Relaxed structures: R-3c InF3(01-12) on R-3 ZnSnF6(01-12)

1 cell of InF3(01-12) on 1 of ZnSnF6(01-12), with [2-1-10] along [2-1-10]; the film is strained by −1.6% and −4.5% in the plane and +0.8% along its normal. The learned potential PET-MAD placed the film on the substrate, for up to three pairs of terminations. DFT then relaxed up to 6 Å on each side of the interface, with the rest of the substrate held and the rest of the film rigid, and the same atoms of each slab alone.

The interface (60 F, 10 In, 5 Sn and 5 Zn atoms), relaxed in r2SCAN+rVV10:
80
Lattice="5 0 0 0 5.4848 0 0 0 50.4" pbc="T T F"
F 3.209 4.758 6.737
F 0.847 0.159 8.045
F 1.49 2.898 7.988
Sn 2.477 4.571 8.48
Zn 0.012 1.805 8.681
F 3.369 0.788 9.074
F 4.037 3.456 9.062
F 1.826 4.374 10.354
F 0.788 1.616 10.496
F 3.407 2.421 11.735
F 4.126 5.192 11.729
Sn 0 1.39 12.285
Zn 2.5 4.132 12.285
F 1.609 0.372 12.827
F 0.87 3.082 12.832
F 4.261 1.165 14.108
F 3.239 3.894 14.145
F 1.63 1.977 15.42
F 0.891 4.687 15.426
Zn 0 0.927 15.967
Sn 2.5 3.669 15.967
F 4.109 2.651 16.509
F 3.37 5.361 16.514
F 0.739 0.689 17.826
F 1.761 3.444 17.79
F 3.391 1.481 19.107
F 4.13 4.256 19.102
Sn 4.996 0.461 19.646
Zn 2.496 3.205 19.637
F 0.87 2.149 20.181
F 1.601 4.926 20.175
F 4.282 0.24 21.475
F 3.236 2.973 21.49
F 1.61 1.074 22.773
F 0.877 3.758 22.777
Sn 2.485 2.754 23.296
Zn 4.997 0.004 23.36
F 4.059 1.724 23.87
F 3.353 4.424 23.862
F 1.741 2.549 25.145
F 0.74 5.287 25.162
F 4.191 3.13 26.429
F 3.236 0.392 26.452
In 4.985 4.937 27.03
In 2.494 2.184 27.102
F 0.768 1.242 27.698
F 1.688 3.968 27.692
F 3.277 1.889 28.996
F 4.232 4.629 28.954
F 0.778 2.532 30.242
F 1.707 5.272 30.246
In 2.483 1.577 30.89
In 4.988 4.322 30.872
F 4.189 0.615 31.523
F 3.288 3.356 31.526
F 1.692 1.283 32.782
F 0.785 4.024 32.782
F 4.186 1.958 34.037
F 3.292 4.701 34.034
In 2.488 0.985 34.689
In 4.988 3.729 34.69
F 0.788 0.017 35.339
F 1.689 2.76 35.337
F 3.285 0.685 36.596
F 4.192 3.429 36.596
F 0.792 1.362 37.847
F 1.686 4.104 37.851
In 2.488 0.39 38.503
In 4.989 3.131 38.503
F 3.216 2.24 39.055
F 4.182 4.901 39.143
F 0.802 2.92 40.423
F 1.723 0.119 40.45
F 4.111 0.989 41.167
F 3.359 3.62 42.175
In 2.647 0.038 42.323
In 0.034 2.482 42.306
F 0.962 4.318 42.914
F 1.628 1.605 43.169
F 4.02 1.062 43.614

The strained slab of R-3c InF3(01-12) alone (30 F and 10 In atoms), relaxed in r2SCAN+rVV10:
40
Lattice="5 0 0 0 5.4848 0 0 0 32" pbc="T T F"
F 0.965 0.909 7.087
F 3.364 0.387 7.543
F 4.024 3.15 7.8
In 2.33 1.946 8.369
In 4.953 4.986 8.395
F 1.625 3.845 8.544
F 0.873 0.995 9.533
F 3.256 1.847 10.241
F 4.189 4.542 10.276
F 0.786 2.55 11.571
F 1.76 5.207 11.641
In 2.486 1.572 12.177
In 4.984 4.326 12.2
F 4.19 0.61 12.83
F 3.289 3.352 12.832
F 1.693 1.279 14.089
F 0.786 4.02 14.089
F 4.187 1.954 15.344
F 3.293 4.697 15.341
In 2.489 0.981 15.997
In 4.989 3.725 15.997
F 0.789 0.013 16.646
F 1.69 2.756 16.644
F 3.286 0.681 17.903
F 4.193 3.425 17.903
F 0.793 1.358 19.154
F 1.687 4.1 19.158
In 2.489 0.386 19.811
In 4.989 3.127 19.81
F 3.217 2.235 20.362
F 4.183 4.897 20.45
F 0.803 2.916 21.73
F 1.724 0.115 21.758
F 4.112 0.985 22.474
F 3.36 3.616 23.482
In 2.648 0.034 23.63
In 0.035 2.478 23.613
F 0.963 4.314 24.221
F 1.629 1.601 24.476
F 4.021 1.058 24.921
